Relaxed point defects in Hf2Sn3O10 (Pmn21)

Each is one defect in a periodic cell, named by the atoms that it adds and removes. Nearby atoms may have rearranged, and its site needn't be the most stable one. Unless it was free, the lattice is the bulk crystal's, which may come from another functional.

O in place of one Sn atom (Hf24O121Sn35, charge -1, atomic moments summing to 0.9 μB), loosely relaxed in r2SCAN:
180
Lattice="0 0 9.5881 9.6245 0 0 0 23.9554 0" pbc="T T T"
Sn 0.003 8.39 0.018
Sn 3.21 8.393 0.016
Sn 6.417 8.391 0.016
Sn 3.216 13.165 0.029
Sn 6.416 13.155 0.013
Sn 9.623 13.157 0.013
Sn 3.141 17.971 0
O 8.137 16.807 0.645
O 1.603 2.709 0.932
O 4.811 2.713 0.933
O 8.02 2.708 0.931
O 1.606 7.473 0.941
O 4.813 7.475 0.942
O 8.022 7.472 0.94
O 1.606 12.226 0.934
O 4.825 12.222 0.944
O 8.022 12.226 0.943
O 4.836 17.003 0.892
O 1.609 21.832 0.929
O 4.813 21.829 0.927
O 8.001 21.838 0.927
O 1.753 16.898 0.994
O 3.206 0.299 1.43
O 6.413 0.303 1.429
O 9.622 0.292 1.432
O 0.001 5.099 1.466
O 3.208 5.1 1.465
O 6.418 5.101 1.465
O 6.423 9.847 1.49
O 0.004 9.851 1.49
O 3.208 9.851 1.49
O 0.02 14.57 1.515
O 3.248 14.559 1.538
O 6.461 14.625 1.479
O 3.227 19.406 1.465
O 6.41 19.358 1.472
O 9.612 19.445 1.524
Hf 1.549 20.272 2.329
Hf 8.069 20.297 2.335
Hf 1.601 1.191 2.39
Hf 4.809 1.197 2.392
Hf 8.02 1.193 2.39
Sn 1.605 6.013 2.407
Sn 4.813 6.013 2.407
Sn 8.023 6.013 2.407
Sn 1.604 10.781 2.417
Sn 4.816 10.771 2.413
Sn 8.029 10.773 2.416
Sn 1.634 15.54 2.435
Sn 4.839 15.587 2.384
Hf 4.806 20.361 2.407
Sn 8.067 15.48 2.453
O 3.204 2.154 3.325
O 6.416 2.152 3.328
O 9.623 2.154 3.323
O 0.002 6.966 3.331
O 3.21 6.965 3.331
O 6.418 6.964 3.331
O 3.211 11.718 3.333
O 6.425 11.705 3.338
O 6.483 16.507 3.27
O 9.623 16.451 3.349
O 0.001 21.284 3.346
O 3.214 21.26 3.336
O 6.406 21.265 3.331
O 0.003 11.719 3.352
O 3.242 16.44 3.386
O 4.813 18.825 3.826
O 1.598 23.703 3.835
O 4.805 23.7 3.825
O 8.02 23.702 3.831
O 1.604 4.568 3.859
O 4.812 4.567 3.857
O 8.021 4.567 3.858
O 1.607 9.341 3.893
O 4.814 9.339 3.892
O 8.024 9.337 3.893
O 1.594 14.099 3.916
O 4.842 14.101 3.871
O 8.034 14.081 3.939
O 1.605 18.813 3.852
O 8.021 18.839 3.856
Hf 0 3.607 4.787
Hf 3.207 3.609 4.787
Hf 6.417 3.61 4.786
Sn 0.003 8.394 4.809
Sn 3.21 8.394 4.808
Sn 6.418 8.392 4.808
Sn 6.409 13.137 4.811
Sn 3.224 13.174 4.792
Sn 3.213 17.953 4.806
Sn 6.416 17.965 4.794
Sn 9.617 17.952 4.802
Hf 0.001 22.713 4.797
Hf 3.186 22.723 4.772
Hf 6.421 22.738 4.76
Sn 0.012 13.159 4.852
O 1.604 2.711 5.727
O 4.811 2.715 5.727
O 8.019 2.712 5.727
O 1.605 7.475 5.734
O 4.813 7.475 5.734
O 8.023 7.477 5.736
O 4.805 12.218 5.728
O 4.823 16.985 5.718
O 8.013 16.983 5.748
O 1.604 21.855 5.728
O 4.809 21.868 5.721
O 8.004 21.86 5.726
O 1.614 12.247 5.755
O 8.027 12.243 5.764
O 1.582 17 5.779
O 3.207 0.303 6.226
O 6.413 0.305 6.223
O 9.622 0.307 6.229
O 9.604 19.419 6.217
O 3.223 19.455 6.174
O 6.379 19.454 6.183
O 0.001 5.1 6.259
O 3.208 5.101 6.259
O 6.417 5.102 6.258
O 0.004 9.855 6.28
O 3.207 9.85 6.284
O 6.418 9.853 6.278
O 3.206 14.6 6.274
O 6.378 14.582 6.274
O 9.62 14.674 6.36
Hf 1.603 1.191 7.178
Hf 4.81 1.195 7.173
Hf 8.019 1.193 7.176
Sn 1.604 6.014 7.202
Sn 4.813 6.014 7.202
Sn 8.022 6.014 7.202
Sn 1.608 10.775 7.215
Sn 4.81 10.774 7.212
Sn 8.022 10.767 7.215
Sn 7.934 15.53 7.191
Sn 1.641 15.556 7.223
Sn 4.791 15.55 7.198
Hf 1.588 20.278 7.242
Hf 8.012 20.323 7.209
Hf 4.794 20.377 7.156
O 6.415 2.15 8.121
O 3.206 2.151 8.12
O 9.623 2.152 8.12
O 0.002 6.965 8.125
O 3.209 6.965 8.126
O 6.418 6.964 8.126
O 0.003 11.71 8.131
O 3.209 11.713 8.139
O 6.416 11.702 8.131
O 3.211 16.45 8.135
O 6.375 16.453 8.129
O 3.211 21.325 8.085
O 6.385 21.326 8.087
O 9.612 21.29 8.109
O 9.492 16.414 8.346
O 1.75 18.891 8.549
O 7.81 18.928 8.549
O 4.75 18.884 8.61
O 1.595 23.698 8.64
O 4.805 23.712 8.642
O 8.023 23.698 8.635
O 1.604 4.567 8.651
O 4.812 4.566 8.65
O 8.02 4.567 8.651
O 1.605 9.336 8.687
O 4.814 9.335 8.686
O 8.024 9.334 8.688
O 1.602 14.104 8.686
O 4.813 14.082 8.676
O 8.01 14.067 8.658
Sn 6.363 18.03 9.508
Hf 0 3.605 9.58
Hf 3.207 3.605 9.58
Hf 6.416 3.605 9.58
O 9.297 17.223 9.556
Hf 3.202 22.743 9.569
Hf 9.621 22.727 9.577
Hf 6.411 22.755 9.565

O in place of one Sn atom (Hf24O121Sn35, charge -3, atomic moments summing to 0.9 μB), loosely relaxed in r2SCAN:
180
Lattice="0 0 9.5881 9.6245 0 0 0 23.9554 0" pbc="T T T"
Hf 3.206 3.624 0.006
Hf 6.413 3.617 0.009
Sn 3.134 8.382 0.006
Sn 0.004 17.925 0.004
Sn 3.212 17.923 0.005
Sn 6.421 17.926 0.004
O 1.593 2.646 0.916
O 4.808 2.614 0.905
O 8.03 2.647 0.919
O 4.816 7.489 0.931
O 0.429 10.134 0.894
O 8.027 12.248 0.95
O 1.605 17.001 0.936
O 4.82 17.006 0.938
O 8.026 17.001 0.935
O 1.604 21.797 0.915
O 4.813 21.798 0.917
O 8.021 21.798 0.916
O 7.848 7.36 0.964
O 1.743 7.456 1.034
O 1.651 12.35 0.986
O 4.819 12.299 0.951
O -0.001 0.238 1.44
O 3.205 0.237 1.443
O 6.417 0.238 1.442
O 3.254 9.924 1.45
O 3.21 19.39 1.45
O 6.419 19.392 1.449
O 0 5.026 1.495
O 3.24 5.002 1.495
O 6.376 4.988 1.505
O 6.367 9.909 1.465
O 0.002 14.627 1.46
O 6.426 14.632 1.466
O 3.222 14.658 1.457
O 0.002 19.391 1.451
O 9.197 9.326 1.655
Hf 1.602 1.22 2.379
Hf 4.811 1.212 2.388
Hf 8.021 1.22 2.38
Sn 8.01 6.044 2.385
Sn 1.607 6.068 2.375
Sn 4.81 6.053 2.377
Sn 1.686 10.794 2.4
Sn 4.81 10.781 2.397
Sn 7.933 10.778 2.42
Sn 1.607 15.527 2.394
Sn 4.821 15.538 2.402
Sn 8.029 15.53 2.397
Hf 1.606 20.339 2.381
Hf 4.814 20.338 2.38
Hf 8.023 20.34 2.381
O -0.001 2.084 3.327
O 3.209 2.098 3.331
O 6.412 2.094 3.333
O 3.237 11.747 3.348
O 9.623 11.664 3.26
O 6.385 11.755 3.341
O 0.006 16.487 3.315
O 3.209 16.489 3.32
O 6.428 16.489 3.318
O 0.002 21.247 3.319
O 3.21 21.243 3.32
O 6.418 21.244 3.32
O 3.235 6.86 3.433
O 6.389 6.871 3.424
O 9.61 6.878 3.411
O 1.607 4.514 3.799
O 4.813 4.514 3.833
O 8.009 4.504 3.804
O 1.595 9.318 3.816
O 4.804 9.302 3.838
O 1.606 23.645 3.827
O 4.812 23.641 3.828
O 8.02 23.644 3.827
O 7.975 9.346 3.907
O 1.601 14.091 3.868
O 4.817 14.129 3.894
O 8.027 14.089 3.87
O 1.605 18.865 3.857
O 4.816 18.861 3.855
O 8.024 18.864 3.857
Hf 0 3.658 4.765
Hf 3.202 3.665 4.772
Hf 6.415 3.655 4.782
Sn 3.204 8.399 4.791
Sn 6.393 8.387 4.818
Sn 9.606 8.403 4.794
Sn 9.623 13.116 4.788
Sn 3.215 13.164 4.825
Sn 6.413 13.159 4.831
Sn 0.002 17.923 4.791
Sn 3.21 17.925 4.79
Sn 6.421 17.925 4.792
Hf 0.001 22.758 4.781
Hf 3.207 22.752 4.784
Hf 6.418 22.753 4.784
O 1.607 2.659 5.695
O 4.807 2.675 5.717
O 8.016 2.658 5.698
O 1.603 7.503 5.718
O 8.003 7.487 5.733
O 8.022 12.245 5.728
O 1.603 12.252 5.72
O 1.606 17.003 5.724
O 4.816 17.006 5.724
O 8.025 17 5.724
O 1.603 21.795 5.716
O 4.813 21.795 5.718
O 8.022 21.796 5.717
O 4.794 7.49 5.762
O 4.81 12.286 5.757
O 0 0.25 6.23
O 3.207 0.248 6.228
O 6.416 0.25 6.226
O 9.622 5.031 6.204
O 3.181 5.077 6.247
O 3.23 9.944 6.153
O 6.374 9.929 6.182
O 9.621 9.931 6.175
O 0.002 14.631 6.245
O 0.001 19.387 6.243
O 3.21 19.387 6.242
O 6.418 19.388 6.242
O 6.431 5.072 6.25
O 3.21 14.653 6.262
O 6.424 14.651 6.264
Hf 1.602 1.238 7.166
Hf 4.81 1.225 7.166
Hf 8.022 1.235 7.168
Sn 4.806 6.006 7.196
Sn 1.565 6.076 7.236
Sn 8.051 6.068 7.246
Sn 1.605 10.744 7.2
Sn 8.011 10.733 7.218
Sn 4.804 10.752 7.22
Sn 1.6 15.543 7.189
Sn 8.032 15.538 7.196
Sn 4.818 15.559 7.196
Hf 1.605 20.33 7.178
Hf 4.814 20.332 7.18
Hf 8.023 20.332 7.179
O -0.001 2.101 8.122
O 3.209 2.085 8.125
O 6.413 2.083 8.127
O 9.622 6.824 8.146
O 3.226 6.873 8.142
O 6.387 6.889 8.124
O 0.01 11.785 8.056
O 3.223 11.799 8.07
O 6.39 11.807 8.061
O 0.003 16.506 8.102
O 3.207 16.507 8.104
O 6.429 16.507 8.104
O 0.002 21.243 8.111
O 3.209 21.242 8.113
O 6.418 21.242 8.113
O 1.762 9.325 8.525
O 1.627 4.469 8.616
O 4.813 4.477 8.616
O 7.991 4.465 8.617
O 7.883 9.39 8.609
O 4.813 23.646 8.613
O 8.021 23.649 8.612
O 1.605 23.651 8.613
O 4.799 9.309 8.66
O 1.607 14.14 8.676
O 8.035 14.129 8.693
O 4.827 14.163 8.688
O 1.607 18.866 8.658
O 4.815 18.864 8.656
O 8.025 18.868 8.659
Hf 0 3.677 9.572
Sn 6.484 8.402 9.572
Sn 0.018 13.127 9.585
Sn 3.228 13.181 9.569
Sn 6.424 13.154 9.579
Hf 0.001 22.761 9.566
Hf 3.208 22.76 9.568
Hf 6.418 22.759 9.569

Hf in place of one O atom (Hf25O119Sn36, charge +2), loosely relaxed in r2SCAN:
180
Lattice="0 0 9.5881 9.6245 0 0 0 23.9554 0" pbc="T T T"
Hf 9.62 3.419 0.005
Sn 3.217 8.439 0.037
Sn 6.409 8.431 0.044
Hf 3.209 22.708 0.001
Hf 6.413 22.708 0
O 1.602 12.331 0.866
O 4.814 12.3 0.908
O 8.025 12.328 0.869
O 1.603 17.016 0.917
O 4.812 17.014 0.919
O 8.021 17.016 0.917
O 1.601 21.81 0.944
O 4.811 21.802 0.938
O 8.02 21.811 0.944
O 1.631 2.633 0.956
O 7.983 2.63 0.954
O 4.807 2.664 0.96
O 4.811 7.55 1.029
O 1.421 7.679 1.038
O 8.221 7.648 1.072
O 9.623 0.266 1.438
O 9.609 4.924 1.418
O 6.402 5.081 1.444
O 0.001 9.957 1.415
O 3.211 9.974 1.399
O 6.42 9.965 1.402
O -0.001 19.4 1.439
O 3.206 19.399 1.44
O 6.416 19.399 1.44
O 3.213 0.247 1.456
O 6.408 0.247 1.455
O 3.19 5.092 1.457
O 0 14.657 1.454
O 3.209 14.653 1.454
O 6.417 14.653 1.455
Hf 1.61 1.139 2.414
Hf 8.012 1.138 2.413
Hf 4.811 1.154 2.416
Sn 1.567 5.838 2.421
Sn 8.026 5.82 2.383
Sn 4.804 6.006 2.434
Sn 4.816 10.831 2.366
Sn 1.671 11.006 2.362
Sn 7.961 10.997 2.364
Sn 1.607 15.592 2.381
Sn 4.813 15.586 2.384
Sn 8.018 15.593 2.382
Hf 1.604 20.317 2.38
Hf 4.812 20.316 2.381
Hf 8.019 20.317 2.38
Hf 0.022 8.362 2.735
O 6.462 6.911 3.343
O 0.004 11.764 3.302
O 3.256 11.77 3.341
O 6.377 11.769 3.34
O 0.001 16.489 3.323
O 3.208 16.499 3.316
O 6.418 16.5 3.316
O -0.001 21.237 3.322
O 3.208 21.239 3.322
O 6.415 21.238 3.322
O 3.204 2.095 3.364
O 6.419 2.1 3.361
O 9.622 2.092 3.362
O 3.182 6.918 3.359
O 1.626 9.293 3.588
O 8.014 9.287 3.587
O 4.819 9.318 3.804
O 1.616 14.11 3.826
O 8.011 14.11 3.827
O 1.604 18.865 3.848
O 4.812 18.865 3.849
O 8.021 18.865 3.848
O 1.603 23.635 3.844
O 4.812 23.642 3.845
O 8.019 23.635 3.844
O 1.594 4.471 3.911
O 4.812 4.521 3.866
O 8.035 4.491 3.907
O 4.814 14.144 3.859
Hf 0.001 3.507 4.842
Hf 3.223 3.552 4.823
Hf 6.401 3.556 4.82
Sn 3.23 8.412 4.773
Sn 6.409 8.411 4.764
Sn 3.222 13.241 4.803
Sn 6.406 13.239 4.802
Sn 0.001 13.257 4.774
Sn 3.209 17.948 4.783
Sn 6.416 17.948 4.783
Sn 0 17.95 4.782
Hf 3.209 22.696 4.782
Hf 6.412 22.695 4.782
Hf 9.623 22.69 4.783
Sn 9.623 8.038 5.439
O 4.815 2.638 5.737
O 1.59 12.28 5.676
O 4.814 12.292 5.723
O 8.037 12.28 5.679
O 1.603 17.024 5.707
O 4.812 17.022 5.706
O 8.021 17.024 5.707
O 1.604 21.803 5.734
O 4.81 21.798 5.729
O 8.018 21.803 5.734
O 1.613 2.672 5.79
O 8.008 2.673 5.784
O 4.82 7.507 5.769
O 1.87 7.475 5.991
O 7.755 7.474 5.994
O 0 0.244 6.212
O 3.213 0.238 6.23
O 6.406 0.235 6.23
O 0.001 5.148 6.227
O 3.192 9.943 6.161
O 6.44 9.94 6.162
O -0.001 19.403 6.236
O 3.207 19.401 6.236
O 6.416 19.402 6.236
O 3.259 5.032 6.316
O 6.366 5.031 6.317
O 0 14.665 6.252
O 3.205 14.666 6.258
O 6.42 14.666 6.258
O 0 9.836 6.398
Hf 1.611 1.114 7.182
Hf 4.809 1.138 7.194
Hf 8.01 1.11 7.175
Sn 4.816 10.799 7.151
Sn 1.627 10.89 7.163
Sn 8.001 10.886 7.166
Sn 1.605 15.611 7.173
Sn 4.813 15.607 7.172
Sn 8.02 15.611 7.172
Hf 1.604 20.319 7.184
Hf 4.812 20.319 7.184
Hf 8.019 20.319 7.184
Sn 1.668 5.882 7.271
Sn 7.958 5.88 7.271
Sn 4.813 6.036 7.26
O 0.001 7.003 7.965
O 9.62 2.03 8.12
O 3.207 2.083 8.138
O 6.415 2.079 8.133
O 3.233 11.749 8.099
O 6.398 11.745 8.103
O 0.001 11.752 8.125
O 0 16.5 8.115
O 3.21 16.51 8.106
O 6.416 16.511 8.106
O -0.001 21.245 8.124
O 3.208 21.246 8.124
O 6.415 21.245 8.123
O 6.427 6.846 8.327
O 3.202 6.85 8.32
O 4.816 9.297 8.605
O 1.679 9.381 8.595
O 7.952 9.371 8.612
O 1.618 14.136 8.609
O 4.815 14.147 8.623
O 8.007 14.136 8.61
O 1.604 18.864 8.648
O 4.812 18.866 8.65
O 8.02 18.864 8.648
O 1.606 23.637 8.639
O 4.811 23.645 8.642
O 8.016 23.637 8.637
O 1.566 4.462 8.676
O 4.807 4.503 8.667
O 8.049 4.46 8.676
Sn 0.008 8.522 9.296
Sn 3.226 13.243 9.548
Sn 0 13.28 9.53
Hf 3.219 3.543 9.583
Hf 6.395 3.532 9.573
Sn 6.402 13.242 9.551
Sn 0 17.945 9.583
Sn 3.21 17.943 9.584
Sn 6.415 17.943 9.584
Hf 9.623 22.708 9.586

Hf in place of one O atom (Hf25O119Sn36, charge +4), loosely relaxed in r2SCAN:
180
Lattice="0 0 9.5881 9.6245 0 0 0 23.9554 0" pbc="T T T"
Hf 6.41 3.555 0.041
Sn 6.401 8.406 0.029
Sn 3.203 17.928 0.008
Sn 6.407 17.927 0.009
Sn 9.612 17.928 0.008
Hf 3.199 22.701 0.001
Hf 6.408 22.703 0.003
Hf 9.616 22.701 0.001
Sn 6.41 13.174 0.057
O 1.571 7.328 0.745
O 4.783 2.659 0.887
O 8.039 2.671 0.892
O 4.75 7.504 0.922
O 4.766 12.165 0.91
O 8.053 12.17 0.923
O 1.59 12.263 0.858
O 1.595 17.001 0.933
O 4.805 16.997 0.939
O 8.009 16.997 0.938
O 8.054 7.524 0.956
O 1.595 21.83 0.959
O 4.799 21.835 0.962
O 8.016 21.833 0.961
O 1.593 2.987 1.118
O 3.392 5.066 1.342
O 0.024 0.337 1.401
O 3.166 0.337 1.401
O 6.408 0.293 1.429
O 9.44 5.099 1.366
O 3.201 19.396 1.441
O 6.407 19.401 1.439
O 9.613 19.396 1.441
O 6.403 5.109 1.488
O 6.399 9.815 1.538
O 3.201 14.614 1.504
O 6.406 14.587 1.526
O 9.612 14.611 1.501
O 3.006 9.642 1.637
O 0.189 9.648 1.681
Sn 1.61 4.865 2.065
Hf 4.801 1.163 2.385
Hf 8.014 1.163 2.385
Sn 4.805 6.067 2.427
Sn 7.968 6.062 2.431
Sn 4.818 10.796 2.442
Sn 7.997 10.792 2.438
Sn 1.593 15.579 2.404
Sn 4.804 15.578 2.416
Sn 8.012 15.575 2.413
Hf 1.595 20.29 2.382
Hf 4.804 20.295 2.387
Hf 8.01 20.294 2.387
Hf 1.595 1.137 2.452
Hf 1.699 8.19 2.5
Sn 1.591 11.153 2.482
O 3.201 2.158 3.336
O 6.409 2.184 3.276
O 9.613 2.158 3.338
O 6.381 7.03 3.333
O 3.122 7.089 3.295
O 6.4 11.738 3.339
O 3.269 11.799 3.322
O 3.192 16.475 3.345
O 6.409 16.491 3.33
O 9.621 16.475 3.345
O 3.195 21.235 3.319
O 6.408 21.234 3.319
O 9.62 21.236 3.318
O 9.55 11.769 3.356
O 1.593 14.056 3.834
O 1.595 23.673 3.846
O 4.8 23.658 3.811
O 8.015 23.659 3.81
O 4.741 4.61 3.882
O 8.073 4.618 3.89
O 4.758 9.363 3.94
O 7.977 9.394 3.926
O 4.806 14.135 3.894
O 8.009 14.128 3.89
O 1.595 18.855 3.861
O 4.804 18.855 3.861
O 8.012 18.856 3.861
O 1.587 4.529 3.967
O 1.721 9.538 4.003
Hf 6.402 3.63 4.737
Sn 6.395 8.472 4.831
Sn 6.407 13.218 4.803
Sn 3.214 13.259 4.837
Sn 9.598 13.252 4.84
Sn 3.201 17.933 4.806
Sn 6.407 17.928 4.807
Sn 9.614 17.933 4.806
Hf 3.213 22.666 4.769
Hf 6.408 22.688 4.751
Hf 9.602 22.666 4.769
Hf 3.237 3.515 4.887
Hf 9.578 3.509 4.891
Sn 9.543 8.34 4.879
Sn 3.274 8.45 5.06
O 4.858 2.679 5.731
O 7.953 2.68 5.732
O 4.855 7.437 5.749
O 1.598 12.238 5.677
O 4.799 12.262 5.719
O 8.012 12.255 5.716
O 1.595 17.011 5.736
O 4.801 17.004 5.735
O 8.013 17.005 5.735
O 1.595 21.836 5.744
O 4.811 21.81 5.722
O 8.004 21.81 5.722
O 1.595 2.653 5.763
O 1.639 7.469 5.765
O 7.934 7.462 5.762
O 6.408 0.242 6.216
O 3.236 0.257 6.183
O 9.579 0.26 6.183
O 6.411 5.08 6.243
O 3.197 19.412 6.241
O 6.407 19.402 6.246
O 9.618 19.412 6.24
O 3.207 5.032 6.31
O 9.612 5.058 6.29
O 9.619 9.823 6.313
O 6.387 9.886 6.317
O 3.193 14.64 6.315
O 6.408 14.627 6.295
O 9.621 14.637 6.316
O 3.223 9.879 6.437
Hf 1.596 1.027 7.103
Hf 4.835 1.113 7.176
Hf 7.98 1.115 7.176
Sn 1.597 5.972 7.193
Sn 4.835 5.974 7.194
Sn 7.986 5.999 7.19
Sn 8.01 10.835 7.182
Sn 1.582 10.881 7.202
Sn 4.828 10.91 7.244
Sn 1.594 15.606 7.219
Sn 4.814 15.578 7.211
Sn 8.003 15.578 7.211
Hf 1.596 20.311 7.196
Hf 4.806 20.308 7.192
Hf 8.01 20.308 7.192
O 3.223 6.959 8.045
O 0.023 2.07 8.079
O 3.167 2.059 8.078
O 6.409 2.1 8.137
O 9.6 6.96 8.057
O 9.606 11.746 8.125
O 3.188 11.773 8.142
O 6.439 11.759 8.149
O 3.21 16.482 8.142
O 6.408 16.494 8.13
O 9.605 16.486 8.139
O 3.203 21.254 8.13
O 6.408 21.254 8.129
O 9.613 21.253 8.13
O 6.404 6.937 8.168
O 4.837 4.506 8.612
O 7.981 4.518 8.61
O 1.594 23.633 8.609
O 4.802 23.659 8.635
O 8.014 23.66 8.635
O 1.597 4.562 8.688
O 1.588 9.38 8.67
O 4.843 9.421 8.706
O 7.981 9.397 8.697
O 1.59 14.131 8.665
O 4.832 14.108 8.685
O 7.985 14.117 8.692
O 1.595 18.854 8.654
O 4.804 18.86 8.659
O 8.01 18.86 8.659
Hf 3.284 3.51 9.395
Hf 9.533 3.521 9.393
Sn 3.243 8.436 9.402
Sn 9.576 8.43 9.443
Sn 9.596 13.244 9.568
Sn 3.213 13.253 9.576

Hf in place of one O atom (Hf25O119Sn36, charge +6), loosely relaxed in r2SCAN:
180
Lattice="0 0 9.5881 9.6245 0 0 0 23.9554 0" pbc="T T T"
Sn 0 8.462 0.024
Sn 3.207 8.467 0.026
Sn 6.417 8.467 0.026
Sn 0.001 13.13 0.015
Sn 3.208 13.125 0.015
Sn 6.417 13.125 0.015
Sn 0.001 17.821 0.008
Hf 3.21 22.794 0.014
Hf 6.414 22.792 0.013
O 1.595 2.688 0.939
O 4.811 2.659 0.881
O 8.027 2.689 0.94
O 1.601 7.5 0.946
O 4.812 7.508 0.949
O 8.023 7.5 0.946
O 1.602 12.269 0.98
O 4.813 12.265 0.98
O 8.024 12.269 0.98
O 4.813 17.011 0.969
O 4.812 21.931 0.986
O 1.327 22.107 0.976
O 8.299 22.11 0.976
O 1.617 17.115 1.052
O 8.009 17.115 1.053
O -0.001 5.107 1.447
O 0.001 14.69 1.408
O 3.203 14.655 1.425
O 6.422 14.655 1.425
O 3.273 19.434 1.371
O 6.353 19.434 1.371
O 0 19.455 1.391
O 3.061 0.338 1.519
O 6.563 0.336 1.521
O 3.22 5.09 1.46
O 6.403 5.09 1.46
O 0 9.886 1.479
O 3.206 9.891 1.479
O 6.418 9.891 1.479
Hf 4.812 1.156 2.258
Sn 1.607 6.078 2.388
Sn 4.812 6.101 2.405
Sn 8.017 6.078 2.388
Sn 1.602 10.795 2.42
Sn 4.813 10.794 2.422
Sn 8.023 10.795 2.42
Sn 1.61 15.487 2.4
Sn 4.813 15.483 2.395
Sn 8.016 15.487 2.4
Hf 1.686 20.007 2.379
Hf 7.939 20.006 2.38
Hf 4.813 20.357 2.437
Hf 0.001 22.754 2.408
Hf 1.806 1.61 2.58
Hf 7.817 1.609 2.579
O 3.108 21.254 3.238
O 6.518 21.254 3.237
O -0.001 2.062 3.294
O 0.001 16.452 3.331
O 3.213 16.46 3.32
O 6.414 16.459 3.32
O 3.416 2.181 3.426
O 6.207 2.181 3.426
O 0 6.842 3.428
O 3.194 6.901 3.391
O 6.431 6.902 3.391
O 0.001 11.695 3.36
O 3.207 11.685 3.366
O 6.419 11.685 3.366
O 0.001 21.166 3.421
O 1.627 4.427 3.721
O 7.996 4.429 3.722
O 1.389 23.589 3.683
O 4.812 23.598 3.723
O 8.238 23.587 3.687
O 1.598 9.291 3.839
O 4.812 9.29 3.838
O 8.027 9.291 3.839
O 4.812 4.616 3.876
O 1.605 14.082 3.87
O 4.813 14.074 3.867
O 8.021 14.081 3.87
O 1.613 18.788 3.887
O 8.013 18.788 3.888
O 4.814 18.872 3.85
Hf 3.231 22.747 4.724
Hf 6.392 22.747 4.723
Hf -0.001 3.775 4.787
Sn 0 8.43 4.802
Sn 3.206 8.44 4.8
Sn 6.419 8.44 4.8
Sn 0.001 13.144 4.804
Sn 3.21 13.139 4.805
Sn 6.416 13.139 4.805
Sn 3.248 17.817 4.815
Sn 6.378 17.816 4.815
Hf 3.243 3.788 4.854
Hf 6.38 3.788 4.854
Sn 0.001 17.755 4.851
Hf 9.623 22.552 5.334
O 1.585 2.688 5.63
O 8.038 2.687 5.63
O 1.603 7.49 5.738
O 4.812 7.491 5.729
O 8.021 7.49 5.737
O 1.742 21.73 5.709
O 7.881 21.729 5.711
O 4.812 21.844 5.671
O 4.812 2.77 5.774
O 1.601 12.273 5.763
O 4.813 12.264 5.759
O 8.024 12.273 5.763
O 1.637 17.048 5.832
O 4.813 16.964 5.769
O 7.99 17.049 5.833
O 3.171 0.303 6.143
O 6.452 0.303 6.143
O 3.208 14.635 6.241
O 6.418 14.635 6.24
O 0.001 14.681 6.209
O 0.001 19.364 6.162
O 3.307 19.385 6.227
O 6.318 19.385 6.227
O -0.001 5.12 6.253
O 3.197 5.144 6.307
O 6.426 5.143 6.308
O 0 9.873 6.258
O 3.207 9.875 6.258
O 6.418 9.875 6.258
O -0.001 0.166 6.457
Hf 4.811 1.235 7.101
Hf 1.684 20.094 7.105
Hf 7.942 20.093 7.105
Hf 1.649 1.383 7.167
Hf 7.973 1.383 7.166
Sn 1.602 6.127 7.233
Sn 4.812 6.148 7.241
Sn 8.022 6.127 7.233
Sn 1.602 10.791 7.197
Sn 4.813 10.789 7.198
Sn 8.023 10.791 7.197
Sn 1.61 15.466 7.209
Sn 4.813 15.462 7.212
Sn 8.016 15.466 7.209
Hf 4.813 20.365 7.27
O 0 21.349 7.665
O 3.24 2.151 8.097
O 6.382 2.151 8.097
O 9.623 2.178 8.105
O 0.001 11.689 8.147
O 3.207 11.684 8.147
O 6.418 11.684 8.148
O 0.001 16.441 8.133
O 3.207 16.449 8.123
O 6.42 16.449 8.123
O 0 6.926 8.2
O 3.203 6.951 8.201
O 6.422 6.951 8.201
O 3.128 21.258 8.184
O 6.497 21.257 8.185
O 1.608 4.538 8.608
O 8.015 4.538 8.608
O 4.812 4.575 8.623
O 1.601 9.312 8.646
O 4.812 9.314 8.646
O 8.024 9.312 8.646
O 4.813 18.867 8.645
O 1.658 23.772 8.609
O 7.966 23.771 8.608
O 1.603 14.062 8.671
O 4.813 14.06 8.676
O 8.022 14.062 8.671
O 1.587 18.85 8.669
O 8.04 18.85 8.67
O 4.813 23.71 8.69
Hf 0 22.752 8.946
Hf -0.001 3.731 9.56
Hf 3.229 3.716 9.559
Hf 6.394 3.716 9.559
Sn 3.23 17.842 9.576
Sn 6.396 17.842 9.577
